Relaxed point defects in HfO2 (P21/c)

Each is one defect in a periodic cell, named by the atoms that it adds and removes. Nearby atoms may have rearranged, and its site needn't be the most stable one. Unless it was free, the lattice is the bulk crystal's, which may come from another functional.

One interstitial H atom (HHf48O96, charge +1), loosely relaxed in r2SCAN:
145
Lattice="-4.2497 10.3618 -5.2184 -4.2497 -10.3618 -5.2184 -6.8444 0 10.4574" pbc="T T T"
Hf -7.583 0.196 -8.908
O -8.685 -1.347 -7.704
O -6.858 -4.318 -7.021
O -6.858 0.865 -7.017
Hf -10.258 -0.219 -6.741
Hf -8.034 -2.814 -6.299
Hf -8.037 2.369 -6.302
O -6.327 -1.723 -6.008
O -6.33 3.461 -6.021
O -4.491 -9.103 -5.332
O -4.509 -3.943 -5.327
O -9.607 1.258 -5.336
O -4.495 1.252 -5.329
O -4.497 6.435 -5.329
O -9.123 -1.259 -5.094
O -7.281 -3.519 -4.408
O -7.301 1.722 -4.41
O -7.297 6.907 -4.404
Hf -5.508 -7.637 -4.171
Hf -5.577 -2.356 -4.127
Hf -10.723 -2.337 -4.128
Hf -5.581 2.803 -4.129
Hf -5.575 7.987 -4.126
H -6.332 -5.106 -4.024
Hf -3.342 -4.966 -3.691
Hf -8.635 -4.917 -3.686
Hf -8.473 0.217 -3.686
Hf -3.356 0.218 -3.687
Hf -8.467 5.402 -3.672
Hf -3.359 5.395 -3.693
O -6.688 -5.897 -3.556
O -6.758 -0.875 -3.404
O -11.874 -0.847 -3.403
O -6.753 4.311 -3.404
O -4.909 -9.049 -2.734
O -4.95 -3.861 -2.723
O -10.087 -3.819 -2.706
O -10.041 1.339 -2.721
O -4.923 1.334 -2.718
O -4.927 6.512 -2.709
O -4.506 -6.529 -2.498
O -9.561 -1.329 -2.48
O -4.444 -1.342 -2.488
O -9.554 3.847 -2.483
O -4.441 3.842 -2.483
O -7.749 -4.326 -1.815
O -2.629 -4.319 -1.801
O -12.841 0.874 -1.794
O -7.728 0.87 -1.794
O -2.618 0.867 -1.783
O -7.729 6.053 -1.789
Hf -5.996 -5.359 -1.458
Hf -11.125 -0.214 -1.505
Hf -6.009 -0.212 -1.514
Hf -6.018 4.96 -1.523
Hf -8.899 -2.799 -1.064
Hf -3.781 -2.797 -1.075
Hf -8.908 2.373 -1.076
Hf -3.782 2.385 -1.079
Hf -8.912 7.559 -1.072
O -7.168 -6.9 -0.859
O -12.3 -1.72 -0.788
O -7.18 -1.721 -0.794
O -2.066 -1.727 -0.804
O -2.046 3.446 -0.811
O -7.186 3.454 -0.798
O -7.194 8.651 -0.8
O -10.469 -3.927 -0.099
O -5.359 -3.919 -0.103
O -10.474 1.256 -0.101
O -5.339 1.263 -0.104
O -10.477 6.436 -0.102
O -5.383 6.453 -0.091
O -9.99 -6.441 0.123
O -4.877 -6.423 0.125
O -9.988 -1.259 0.134
O -4.872 -1.249 0.129
O -9.988 3.924 0.133
O -4.882 3.947 0.127
O -8.161 -8.628 0.806
O -13.278 -3.462 0.825
O -8.153 -3.46 0.814
O -13.277 1.717 0.821
O -8.164 1.719 0.817
O -8.172 6.913 0.822
O -3.047 1.783 0.854
Hf -6.439 -7.559 1.087
Hf -11.555 -2.383 1.102
Hf -6.444 -2.361 1.103
Hf -11.556 2.804 1.103
Hf -6.454 2.8 1.09
Hf -9.327 -4.968 1.531
Hf -9.34 0.215 1.543
Hf -4.219 0.224 1.541
Hf -9.339 5.398 1.539
O -7.605 -6.048 1.797
O -12.726 -0.881 1.834
O -7.619 -0.865 1.82
O -2.496 -0.855 1.798
O -12.74 4.303 1.829
O -7.608 4.319 1.818
O -10.9 -3.854 2.51
O -5.789 -3.838 2.506
O -10.909 1.33 2.513
O -5.791 1.346 2.509
O -10.911 6.512 2.512
O -10.411 -6.519 2.731
O -10.419 -1.34 2.748
O -5.307 -1.323 2.738
O -10.425 3.845 2.745
O -5.294 3.869 2.725
O -10.422 9.028 2.741
O -8.594 -4.317 3.426
O -8.599 0.87 3.433
O -3.48 0.866 3.429
O -8.605 6.043 3.439
Hf -11.976 -5.404 3.688
Hf -6.871 -5.395 3.704
Hf -11.984 -0.219 3.721
Hf -6.883 -0.215 3.713
Hf -11.99 4.962 3.72
Hf -6.898 4.961 3.726
Hf -9.749 -7.984 4.14
Hf -4.655 2.375 4.139
Hf -9.768 -2.814 4.152
Hf -9.776 2.371 4.154
Hf -9.772 7.555 4.154
O -8.042 -6.902 4.425
O -8.054 -1.726 4.43
O -8.056 3.453 4.431
O -6.223 1.259 5.115
O -10.84 -6.444 5.354
O -10.857 -1.262 5.362
O -5.745 -1.254 5.351
O -10.86 3.922 5.359
O -10.853 9.106 5.355
O -9.033 -3.464 6.044
O -9.03 1.718 6.048
Hf -7.308 -2.377 6.321
Hf -7.309 2.8 6.318
Hf -5.094 0.225 6.753
O -8.487 -0.874 7.047
O -8.481 4.311 7.031
O -6.657 1.334 7.731
Hf -7.741 -0.225 8.926

One interstitial H atom (HHf48O96, charge -1), relaxed in r2SCAN:
145
Lattice="-4.2497 10.3618 -5.2184 -4.2497 -10.3618 -5.2184 -6.8444 0 10.4574" pbc="T T T"
Hf -7.597 0.358 -8.843
H -7.632 2.289 -8.408
O -8.719 -1.343 -7.693
O -6.875 -4.32 -7.017
O -6.919 0.745 -6.909
Hf -10.289 -0.228 -6.71
Hf -8.05 2.375 -6.412
Hf -8.047 -2.805 -6.303
O -6.328 3.446 -6.056
O -6.307 -1.765 -6.016
O -4.474 -9.064 -5.318
O -4.501 -3.93 -5.325
O -9.621 1.26 -5.317
O -4.497 1.252 -5.336
O -4.501 6.442 -5.337
O -9.138 -1.263 -5.082
O -7.311 -3.457 -4.4
O -7.309 1.734 -4.432
O -7.293 6.894 -4.42
Hf -5.525 -7.569 -4.08
Hf -10.708 -2.38 -4.12
Hf -5.591 -2.373 -4.12
Hf -5.603 2.798 -4.145
Hf -5.573 8.015 -4.121
Hf -8.477 -4.966 -3.687
Hf -3.371 -4.961 -3.687
Hf -8.474 0.24 -3.708
Hf -3.363 0.222 -3.684
Hf -8.475 5.399 -3.7
Hf -3.371 5.397 -3.69
O -6.78 -6.055 -3.406
O -11.882 -0.881 -3.405
O -6.758 -0.862 -3.413
O -6.758 4.312 -3.418
O -5.175 -9.11 -2.663
O -10.065 -3.844 -2.714
O -4.935 -3.817 -2.713
O -10.043 1.339 -2.723
O -4.929 1.339 -2.726
O -4.934 6.513 -2.726
O -4.53 -6.413 -2.453
O -9.575 -1.323 -2.472
O -4.444 -1.318 -2.48
O -9.563 3.85 -2.488
O -4.447 3.847 -2.486
O -12.82 0.904 -1.879
O -7.761 -4.289 -1.8
O -2.612 -4.302 -1.809
O -7.723 0.886 -1.814
O -2.608 0.884 -1.799
O -7.74 6.044 -1.802
Hf -6.055 -5.378 -1.499
Hf -11.141 -0.205 -1.513
Hf -6.015 -0.208 -1.52
Hf -6.012 4.966 -1.524
Hf -8.928 -2.793 -1.071
Hf -3.791 -2.801 -1.075
Hf -8.897 2.378 -1.089
Hf -3.779 2.381 -1.063
Hf -8.919 7.546 -1.076
O -7.213 -6.898 -0.799
O -12.323 -1.696 -0.776
O -7.206 -1.704 -0.794
O -2.083 -1.702 -0.796
O -7.189 3.47 -0.794
O -2.062 3.461 -0.775
O -7.217 8.612 -0.779
O -10.488 -3.918 -0.101
O -5.37 -3.909 -0.107
O -10.429 1.259 -0.126
O -5.363 1.264 -0.114
O -10.489 6.434 -0.105
O -5.367 6.435 -0.114
O -10.008 -6.431 0.132
O -4.893 -6.428 0.12
O -10.009 -1.252 0.141
O -4.89 -1.25 0.125
O -9.989 3.925 0.125
O -4.88 3.928 0.123
O -13.068 1.533 0.63
O -8.169 -8.639 0.796
O -13.288 -3.459 0.829
O -8.171 -3.459 0.813
O -8.156 1.722 0.813
O -3.044 1.719 0.818
O -8.177 6.888 0.819
Hf -6.44 -7.556 1.079
Hf -11.585 -2.354 1.117
Hf -6.454 -2.368 1.092
Hf -11.553 2.8 1.072
Hf -6.448 2.815 1.094
Hf -9.349 -4.959 1.538
Hf -9.343 0.225 1.535
Hf -4.225 0.224 1.536
Hf -9.35 5.399 1.543
O -7.629 -6.049 1.81
O -7.635 -0.869 1.817
O -2.556 -0.912 1.832
O -12.749 4.285 1.815
O -7.636 4.31 1.824
O -12.75 -0.874 1.862
O -5.8 -3.85 2.495
O -10.917 -3.844 2.513
O -10.913 1.335 2.507
O -5.815 1.338 2.495
O -10.918 6.52 2.508
O -10.429 -6.514 2.74
O -10.417 -1.338 2.75
O -5.336 -1.344 2.735
O -10.425 3.851 2.744
O -5.327 3.852 2.739
O -10.428 9.035 2.747
O -8.598 -4.3 3.42
O -8.601 0.877 3.427
O -8.61 6.065 3.435
O -3.549 0.828 3.451
Hf -11.998 -5.405 3.727
Hf -6.88 -5.393 3.695
Hf -11.996 -0.244 3.729
Hf -6.887 -0.219 3.704
Hf -11.998 4.959 3.707
Hf -6.893 4.973 3.71
Hf -9.748 -8.001 4.135
Hf -9.784 2.374 4.15
Hf -4.67 2.371 4.138
Hf -9.78 -2.812 4.154
Hf -9.787 7.572 4.166
O -8.06 -6.874 4.423
O -8.068 -1.714 4.435
O -8.069 3.468 4.435
O -6.242 1.259 5.113
O -5.756 -1.261 5.344
O -10.83 -6.431 5.362
O -10.857 -1.259 5.367
O -10.871 3.927 5.353
O -10.872 9.148 5.368
O -9.032 -3.463 6.042
O -9.032 1.72 6.041
Hf -7.321 -2.369 6.324
Hf -7.319 2.813 6.323
Hf -5.091 0.221 6.733
O -8.49 -0.87 7.057
O -8.498 4.305 7.052
O -6.661 1.332 7.728
Hf -7.735 -0.207 8.953

One interstitial Al atom (AlHf24O48, charge +3), loosely relaxed in r2SCAN:
73
Lattice="5.9795 -5.1809 -5.2321 5.9795 5.1809 -5.2321 3.3849 0 10.4436" pbc="T T T"
O 8.483 0.922 -7.01
Hf 10.137 -0.226 -6.711
Hf 7.254 -2.73 -6.347
Hf 7.312 2.418 -6.317
O 9.004 -1.741 -6.002
O 10.861 1.231 -5.309
O 6.253 -1.232 -5.165
O 11.341 -1.32 -5.113
O 6.253 3.976 -5.089
O 8.039 -3.547 -4.424
O 8.115 1.799 -4.425
Hf 9.82 -2.315 -4.089
Hf 9.889 2.736 -4.136
Hf 6.982 0.244 -3.779
Hf 12.032 0.191 -3.689
Hf 6.637 -4.973 -3.556
O 8.655 -0.837 -3.454
O 5.227 -3.819 -2.67
O 5.357 1.326 -2.75
O 10.446 1.321 -2.711
O 5.949 -1.414 -2.624
O 10.938 -1.331 -2.494
O 5.768 3.843 -2.474
O 7.592 -4.389 -1.793
Hf 4.533 -0.296 -1.791
O 7.6 0.816 -1.815
O 12.753 0.862 -1.817
O 2.514 0.795 -1.639
Hf 9.361 -0.215 -1.508
Hf 14.456 -0.212 -1.539
Hf 6.51 -2.835 -1.05
Hf 6.527 2.399 -1.102
O 8.208 3.419 -0.913
O 8.229 -1.777 -0.841
O 3.081 -1.479 -0.72
O 9.979 1.258 -0.118
O 4.594 1.026 -0.043
O 5.47 -1.317 0.051
O 10.506 -1.25 0.111
Al 2.882 0.214 0.089
O 7.219 -3.473 0.818
O 7.1 1.74 0.762
O 12.3 1.73 0.776
Hf 8.933 -2.372 1.078
Hf 8.914 2.787 1.071
Hf 6.043 0.179 1.549
Hf 11.13 0.231 1.508
O 2.681 -0.708 1.637
O 7.761 -0.848 1.779
O 12.858 -0.846 1.816
O 7.763 4.299 1.789
O 9.609 -3.834 2.51
O 4.44 1.355 2.525
O 9.556 1.36 2.485
O 4.907 -1.336 2.696
O 10.057 -1.306 2.699
O 10.069 3.857 2.724
O 6.753 0.867 3.414
Hf 3.398 -0.167 3.703
Hf 8.484 -0.18 3.677
Hf 5.587 -2.812 4.134
Hf 5.589 2.381 4.155
O 7.309 -1.716 4.379
O 7.326 3.446 4.425
O 9.108 -3.906 5.13
O 4.03 1.242 5.128
O 9.18 1.298 5.091
O 4.489 -1.251 5.344
O 6.327 1.709 6.082
Hf 8.044 -2.398 6.221
Hf 8.012 2.807 6.292
Hf 5.136 0.187 6.764
O 6.901 -0.885 7.014

One interstitial Al atom (AlHf24O48, charge +1), loosely relaxed in r2SCAN:
73
Lattice="5.9795 -5.1809 -5.2321 5.9795 5.1809 -5.2321 3.3849 0 10.4436" pbc="T T T"
O 8.52 0.831 -6.981
Hf 10.28 -0.284 -6.766
Hf 7.332 -2.823 -6.31
Hf 7.328 2.373 -6.338
O 9.134 -1.904 -6.189
O 10.802 1.377 -5.357
O 11.653 -1.328 -5.212
O 6.222 -1.258 -5.094
O 6.27 3.919 -5.144
O 8.069 -3.41 -4.417
O 8.139 1.629 -4.415
Hf 9.858 -2.324 -4.267
Al 9.401 0.383 -4.336
Hf 12.072 0.123 -3.723
Hf 6.673 0.179 -3.626
O 8.469 -0.856 -3.388
O 10.277 1.253 -2.891
O 5.336 -3.855 -2.72
O 5.249 1.347 -2.709
O 5.871 3.818 -2.577
O 5.769 -1.337 -2.471
O 10.876 -1.317 -2.492
O 7.634 -4.32 -1.8
O 2.465 0.806 -1.787
O 7.606 0.817 -1.812
O 12.706 0.85 -1.835
Hf 4.205 -0.181 -1.501
Hf 14.488 -0.226 -1.54
Hf 9.32 -0.253 -1.434
Hf 6.459 -2.826 -1.082
Hf 6.518 2.385 -1.124
O 8.285 3.414 -0.864
O 3.051 -1.693 -0.766
O 8.159 -1.741 -0.778
O 10.039 1.236 -0.149
O 4.924 1.276 -0.11
O 10.473 -1.276 0.144
O 5.409 -1.185 0.12
O 7.172 -3.482 0.8
O 7.285 1.692 0.775
O 12.301 1.729 0.821
Hf 8.907 -2.4 1.11
Hf 3.883 -2.157 1.096
Hf 8.976 2.791 1.058
Hf 0.914 0.249 1.513
Hf 11.158 0.184 1.547
Hf 6.084 0.278 1.53
O 7.757 -0.885 1.832
O 12.879 -0.858 1.78
O 2.652 -0.794 1.795
O 7.788 4.267 1.809
O 9.553 -3.864 2.493
O 9.601 1.321 2.496
O 4.502 1.352 2.49
O 4.971 -1.353 2.733
O 10.07 -1.345 2.745
O 10.081 3.825 2.711
O 6.807 0.889 3.426
Hf 3.393 -0.183 3.708
Hf 8.5 -0.224 3.701
Hf 5.588 2.372 4.136
Hf 5.633 -2.801 4.158
O 7.322 -1.739 4.426
O 7.304 3.476 4.412
O 9.121 -3.937 5.111
O 4.018 1.258 5.115
O 9.162 1.268 5.128
O 4.558 -1.252 5.339
O 6.335 1.725 6.028
Hf 8.04 -2.401 6.322
Hf 8.05 2.83 6.282
Hf 5.175 0.212 6.744
O 6.902 -0.855 7.026

One interstitial Al atom (AlHf24O48, charge -1), loosely relaxed in r2SCAN:
73
Lattice="5.9795 -5.1809 -5.2321 5.9795 5.1809 -5.2321 3.3849 0 10.4436" pbc="T T T"
O 8.413 0.817 -7.003
Hf 10.153 -0.207 -6.703
Hf 7.247 2.331 -6.305
Hf 7.249 -2.868 -6.248
O 9.011 -1.737 -6.027
O 10.855 1.291 -5.325
O 6.237 -1.293 -5.148
O 11.374 -1.18 -5.113
O 6.064 3.765 -5.064
O 8.122 -3.455 -4.374
O 8.08 1.735 -4.445
Hf 9.845 -2.332 -4.168
Hf 6.939 0.205 -3.769
Hf 6.626 -4.994 -3.68
Hf 12.027 0.245 -3.685
O 8.678 -0.821 -3.468
O 5.407 1.332 -2.781
O 5.162 -3.801 -2.656
O 10.454 1.37 -2.737
O 5.949 -1.382 -2.583
O 10.944 -1.332 -2.508
O 5.706 3.846 -2.459
O 7.576 -4.35 -1.849
O 2.678 0.887 -1.753
O 7.65 0.851 -1.831
O 12.76 0.893 -1.798
Hf 4.485 -0.189 -1.558
Hf 9.364 -0.215 -1.545
Hf 14.497 -0.224 -1.48
Hf 6.477 -2.822 -1.117
Hf 6.535 2.414 -1.135
O 8.244 -1.766 -0.855
O 2.991 -1.731 -0.868
O 8.215 3.496 -0.808
O 5.049 1.413 -0.176
O 9.981 1.255 -0.138
O 5.601 -1.316 0.028
Al 2.567 0.001 -0.004
O 10.495 -1.255 0.109
O 7.243 -3.495 0.783
O 7.244 1.733 0.79
O 12.231 1.766 0.828
Hf 3.863 -2.313 1.007
Hf 8.929 -2.381 1.069
Hf 8.919 2.82 1.089
Hf 5.981 0.223 1.452
Hf 11.111 0.215 1.517
O 2.454 -0.889 1.745
O 7.716 -0.894 1.77
O 12.826 -0.851 1.802
O 7.766 4.317 1.839
O 9.62 -3.881 2.526
O 4.417 1.347 2.464
O 9.532 1.332 2.479
O 10.022 -1.371 2.709
O 4.876 -1.3 2.678
O 10.08 3.833 2.74
O 6.73 0.863 3.366
Hf 3.342 -0.169 3.661
Hf 8.449 -0.246 3.657
Hf 5.566 -2.8 4.134
Hf 5.578 2.36 4.115
O 7.255 -1.688 4.42
O 7.253 3.448 4.415
O 3.993 1.24 5.094
O 9.102 1.179 5.086
O 8.897 -3.867 5.178
O 4.524 -1.24 5.341
O 6.28 1.686 6.013
Hf 8.019 -2.36 6.322
Hf 7.961 2.766 6.34
Hf 5.175 0.168 6.774
O 6.922 -0.829 7.052

One interstitial Al atom (AlHf24O48, atomic moments summing to 0.7 μB), loosely relaxed in r2SCAN:
73
Lattice="5.9795 -5.1809 -5.2321 5.9795 5.1809 -5.2321 3.3849 0 10.4436" pbc="T T T"
O 8.44 0.856 -7.027
Hf 10.151 -0.198 -6.711
Hf 7.258 -2.774 -6.307
Hf 7.256 2.34 -6.308
O 9.006 -1.731 -6.038
O 10.855 1.293 -5.341
O 6.246 -1.282 -5.154
O 11.355 -1.184 -5.117
O 6.102 3.84 -5.092
O 8.124 -3.508 -4.42
O 8.083 1.729 -4.448
Hf 9.842 -2.326 -4.161
Hf 6.934 0.213 -3.763
Hf 12.014 0.245 -3.707
Hf 6.636 -5.013 -3.616
O 8.656 -0.848 -3.465
O 5.372 1.322 -2.78
O 5.174 -3.802 -2.678
O 10.453 1.36 -2.742
O 5.937 -1.378 -2.587
O 10.937 -1.335 -2.505
O 5.708 3.832 -2.462
O 7.583 -4.349 -1.832
O 7.651 0.856 -1.842
O 12.752 0.893 -1.81
Hf 4.482 -0.205 -1.563
O 2.554 0.798 -1.647
Hf 9.363 -0.218 -1.546
Hf 14.432 -0.236 -1.514
Hf 6.481 -2.81 -1.121
Hf 6.532 2.397 -1.134
O 8.241 -1.764 -0.857
O 2.973 -1.688 -0.814
O 8.207 3.496 -0.797
O 5.026 1.412 -0.192
O 9.992 1.259 -0.141
O 5.594 -1.32 0.017
O 10.493 -1.252 0.108
Al 2.67 0.004 0.119
O 7.233 -3.492 0.78
O 7.234 1.72 0.784
O 12.283 1.737 0.792
Hf 3.876 -2.336 1.022
Hf 8.919 -2.375 1.065
Hf 8.909 2.81 1.087
Hf 5.957 0.219 1.45
Hf 11.123 0.225 1.505
O 2.468 -0.903 1.787
O 7.709 -0.89 1.775
O 12.837 -0.856 1.796
O 7.741 4.309 1.828
O 9.618 -3.853 2.514
O 9.542 1.335 2.474
O 4.405 1.351 2.465
O 4.887 -1.309 2.687
O 10.03 -1.336 2.703
O 10.046 3.844 2.748
O 6.72 0.871 3.368
Hf 8.431 -0.218 3.645
Hf 3.35 -0.179 3.681
Hf 5.565 -2.794 4.131
Hf 5.557 2.355 4.125
O 7.273 -1.693 4.417
O 7.247 3.445 4.418
O 9.055 -3.903 5.125
O 3.995 1.237 5.1
O 9.106 1.209 5.081
O 4.529 -1.249 5.355
O 6.285 1.686 6.049
Hf 8.033 -2.358 6.295
Hf 7.977 2.769 6.319
Hf 5.167 0.161 6.785
O 6.911 -0.861 7.071

One interstitial Al atom (AlHf24O48, charge +2, atomic moments summing to 0.7 μB), loosely relaxed in r2SCAN:
73
Lattice="5.9795 -5.1809 -5.2321 5.9795 5.1809 -5.2321 3.3849 0 10.4436" pbc="T T T"
O 8.487 0.925 -7.011
Hf 10.175 -0.211 -6.738
Hf 7.272 -2.728 -6.33
Hf 7.299 2.409 -6.304
O 9.023 -1.714 -6.023
O 10.866 1.236 -5.309
O 6.257 -1.243 -5.157
O 11.36 -1.304 -5.123
O 6.157 3.873 -5.103
O 8.085 -3.417 -4.388
O 8.108 1.805 -4.42
Hf 9.821 -2.304 -4.097
Hf 9.885 2.752 -4.135
Hf 6.978 0.24 -3.771
Hf 12.033 0.199 -3.689
Hf 6.705 -5.005 -3.641
O 8.677 -0.796 -3.455
O 5.229 -3.815 -2.68
O 5.358 1.31 -2.744
O 10.454 1.333 -2.709
O 5.957 -1.394 -2.611
O 10.941 -1.32 -2.491
O 5.766 3.818 -2.49
O 7.599 -4.388 -1.8
Hf 4.504 -0.298 -1.763
O 7.608 0.83 -1.812
O 12.762 0.869 -1.823
O 2.557 0.83 -1.672
Hf 9.361 -0.21 -1.509
Hf 14.461 -0.225 -1.524
Hf 6.513 -2.849 -1.073
Hf 6.513 2.404 -1.112
O 8.203 3.418 -0.901
O 8.228 -1.77 -0.844
O 3.06 -1.474 -0.709
O 9.98 1.258 -0.114
O 4.572 1.02 -0.034
O 5.473 -1.322 0.051
O 10.5 -1.252 0.117
Al 2.773 0.232 0.092
O 7.226 -3.479 0.808
O 7.096 1.735 0.759
O 12.303 1.722 0.778
Hf 8.933 -2.376 1.078
Hf 8.907 2.785 1.07
Hf 6.028 0.179 1.544
Hf 11.131 0.233 1.516
O 2.732 -0.718 1.678
O 7.755 -0.856 1.778
O 12.848 -0.851 1.808
O 7.763 4.295 1.795
O 9.621 -3.836 2.511
O 4.448 1.362 2.528
O 9.55 1.36 2.487
O 4.936 -1.334 2.707
O 10.055 -1.309 2.706
O 10.073 3.856 2.733
O 6.759 0.871 3.403
Hf 3.389 -0.172 3.702
Hf 8.478 -0.196 3.679
Hf 5.597 -2.814 4.142
Hf 5.58 2.374 4.15
O 7.303 -1.709 4.392
O 7.286 3.45 4.419
O 9.087 -3.899 5.106
O 4.02 1.239 5.131
O 9.172 1.26 5.093
O 4.487 -1.257 5.351
O 6.323 1.685 6.058
Hf 8.071 -2.42 6.239
Hf 8.003 2.799 6.301
Hf 5.142 0.184 6.769
O 6.902 -0.904 7.025

One interstitial P atom (Hf24O48P, charge -3), loosely relaxed in r2SCAN:
73
Lattice="5.9795 -5.1809 -5.2321 5.9795 5.1809 -5.2321 3.3849 0 10.4436" pbc="T T T"
O 8.475 0.913 -7.103
Hf 10.212 -0.181 -6.729
Hf 7.339 -2.857 -6.366
Hf 7.252 2.37 -6.305
O 9.141 -1.934 -6.243
O 11.177 1.339 -5.542
O 11.493 -1.328 -5.181
O 6.158 3.996 -5.185
O 6.244 -1.311 -5.119
O 8.091 -3.585 -4.567
P 9.166 0.145 -4.385
O 7.624 2.123 -4.288
Hf 9.703 -2.341 -4.179
Hf 9.705 2.71 -4.199
Hf 11.974 0.236 -3.798
Hf 6.852 0.144 -3.678
O 8.162 -1.679 -2.876
O 5.369 -3.86 -2.838
O 5.241 1.338 -2.701
O 10.584 1.474 -2.651
O 5.683 -1.316 -2.489
O 10.961 -1.341 -2.501
O 5.824 3.851 -2.538
O 7.682 -4.324 -1.865
O 12.783 0.884 -1.852
O 2.456 0.745 -1.826
O 7.604 0.828 -1.84
Hf 9.322 -0.245 -1.68
Hf 14.436 -0.219 -1.586
Hf 4.203 -0.243 -1.496
Hf 6.682 -2.702 -1.206
Hf 6.418 2.364 -1.125
O 8.202 3.404 -0.869
O 3.038 -1.805 -0.838
O 8.163 -1.495 -0.531
O 4.883 1.224 -0.118
O 10.003 1.217 -0.139
O 5.336 -1.262 0.121
O 10.555 -1.305 0.122
O 7.32 -3.494 0.769
O 7.208 1.662 0.765
O 12.321 1.698 0.772
Hf 8.889 2.767 1.044
Hf 8.938 -2.344 1.128
Hf 0.915 0.189 1.48
Hf 5.983 0.193 1.515
Hf 11.138 0.206 1.481
O 2.684 -0.842 1.776
O 12.872 -0.847 1.762
O 7.723 4.284 1.757
O 7.692 -0.921 1.898
O 9.593 -3.871 2.469
O 9.529 1.301 2.466
O 4.463 1.351 2.48
O 10.063 -1.332 2.726
O 10.025 3.806 2.691
O 4.971 -1.279 2.759
O 6.765 0.876 3.414
Hf 3.387 -0.237 3.666
Hf 8.465 -0.233 3.697
Hf 5.598 -2.799 4.138
Hf 5.583 2.375 4.123
O 7.305 -1.716 4.436
O 7.308 3.438 4.392
O 9.11 -3.909 5.036
O 4.031 1.238 5.083
O 9.047 1.211 5.081
O 4.496 -1.285 5.338
O 6.332 1.717 6.046
Hf 8.058 -2.401 6.295
Hf 8.068 2.81 6.311
Hf 5.162 0.188 6.716
O 6.846 -0.903 6.998

One interstitial P atom (Hf24O48P, charge -1), loosely relaxed in r2SCAN:
73
Lattice="5.9795 -5.1809 -5.2321 5.9795 5.1809 -5.2321 3.3849 0 10.4436" pbc="T T T"
O 8.433 0.765 -7.053
Hf 10.192 -0.224 -6.768
Hf 7.319 2.339 -6.358
Hf 7.299 -2.754 -6.295
O 9.057 -1.743 -6.057
O 10.912 1.203 -5.371
O 6.178 -1.173 -5.154
O 11.33 -1.264 -5.088
O 6.258 3.927 -5.125
O 8.094 1.626 -4.54
O 7.804 -3.062 -4.309
Hf 9.855 2.682 -4.267
Hf 9.73 -2.296 -4.094
Hf 6.81 -4.933 -3.711
Hf 6.858 0.245 -3.713
Hf 12.026 0.206 -3.702
O 8.645 -0.744 -3.433
O 8.37 3.835 -3.271
O 10.466 1.358 -2.753
O 5.279 -3.812 -2.723
O 5.308 1.352 -2.713
O 5.815 -1.313 -2.541
O 10.929 -1.225 -2.473
O 5.761 3.87 -2.488
O 7.636 -4.356 -1.852
O 2.472 0.88 -1.788
O 7.63 0.92 -1.825
O 12.765 0.887 -1.815
Hf 4.174 -0.258 -1.498
Hf 9.343 -0.171 -1.533
Hf 14.484 -0.206 -1.537
Hf 6.484 -2.792 -1.141
Hf 6.448 2.389 -1.063
O 3.18 -1.997 -1.04
O 8.223 -1.743 -0.87
O 8.137 3.513 -0.742
O 4.848 1.289 -0.104
O 9.994 1.273 -0.132
O 5.538 -1.336 0.039
O 10.478 -1.245 0.116
O 7.22 -3.481 0.764
O 7.181 1.701 0.798
O 12.297 1.749 0.819
P 3.194 -0.101 0.998
Hf 8.896 -2.369 1.075
Hf 8.897 2.813 1.076
Hf 5.932 0.2 1.546
Hf 11.134 0.214 1.504
O 7.71 -0.875 1.793
O 12.862 -0.847 1.758
O 7.736 4.297 1.832
O 9.538 -3.838 2.486
O 9.552 1.338 2.48
O 4.557 1.552 2.608
O 10.036 -1.332 2.705
O 10.061 3.853 2.712
O 4.972 -1.337 2.764
O 6.754 0.869 3.44
Hf 3.379 -0.204 3.676
Hf 8.451 -0.197 3.672
Hf 5.598 -2.797 4.14
Hf 5.599 2.429 4.166
O 7.304 -1.724 4.41
O 7.33 3.477 4.418
O 9.1 -3.923 5.103
O 4.016 1.246 5.123
O 9.101 1.295 5.101
O 4.502 -1.255 5.343
O 6.32 1.757 6.055
Hf 8.045 -2.332 6.307
Hf 8.058 2.807 6.309
Hf 5.137 0.236 6.744
O 6.872 -0.819 7.001

One interstitial P atom (Hf24O48P, charge +1), loosely relaxed in r2SCAN:
73
Lattice="5.9795 -5.1809 -5.2321 5.9795 5.1809 -5.2321 3.3849 0 10.4436" pbc="T T T"
O 8.423 0.806 -6.993
Hf 10.151 -0.217 -6.712
Hf 7.257 -2.733 -6.337
Hf 7.297 2.358 -6.296
O 9.015 -1.713 -5.98
O 10.868 1.256 -5.317
O 6.254 -1.281 -5.106
O 11.391 -1.21 -5.108
O 6.072 3.825 -5.061
O 8.196 -3.508 -4.384
O 8.059 1.761 -4.376
Hf 9.857 2.714 -4.172
Hf 9.902 -2.298 -4.126
Hf 6.912 0.203 -3.705
Hf 12.053 0.226 -3.685
Hf 6.611 -5.041 -3.637
O 8.641 -0.869 -3.424
O 5.205 -3.82 -2.684
O 5.354 1.317 -2.734
O 10.455 1.321 -2.727
O 5.855 -1.347 -2.513
O 10.95 -1.322 -2.498
O 5.747 3.83 -2.46
O 2.581 1.018 -1.858
O 7.575 -4.343 -1.842
O 7.649 0.854 -1.804
O 12.759 0.886 -1.794
Hf 4.321 -0.175 -1.53
Hf 9.36 -0.217 -1.517
Hf 14.447 -0.231 -1.498
Hf 6.467 -2.804 -1.093
Hf 6.521 2.384 -1.096
O 3.123 -1.886 -0.878
O 8.192 -1.742 -0.825
O 8.22 3.481 -0.841
O 5.021 1.345 -0.128
O 10.005 1.266 -0.125
O 5.412 -1.254 0.106
O 10.481 -1.253 0.118
P 2.566 0.107 0.195
O 7.202 -3.45 0.801
O 7.253 1.742 0.81
O 12.29 1.744 0.819
Hf 8.912 -2.368 1.08
Hf 8.945 2.816 1.091
Hf 6.048 0.233 1.505
Hf 11.132 0.225 1.517
O 2.624 -0.793 1.725
O 7.741 -0.863 1.794
O 12.842 -0.873 1.814
O 7.78 4.325 1.819
O 9.565 -3.835 2.522
O 4.449 1.345 2.482
O 9.56 1.354 2.493
O 4.892 -1.33 2.711
O 10.036 -1.323 2.72
O 10.08 3.871 2.779
O 6.751 0.869 3.401
Hf 3.379 -0.167 3.72
Hf 8.461 -0.201 3.694
Hf 5.585 -2.791 4.144
Hf 5.575 2.37 4.131
O 7.302 -1.702 4.429
O 7.253 3.452 4.411
O 9.109 -3.905 5.149
O 9.126 1.21 5.117
O 3.979 1.255 5.114
O 4.527 -1.237 5.352
O 6.288 1.687 5.992
Hf 8.018 -2.343 6.327
Hf 7.973 2.743 6.325
Hf 5.139 0.212 6.772
O 6.882 -0.833 7.058
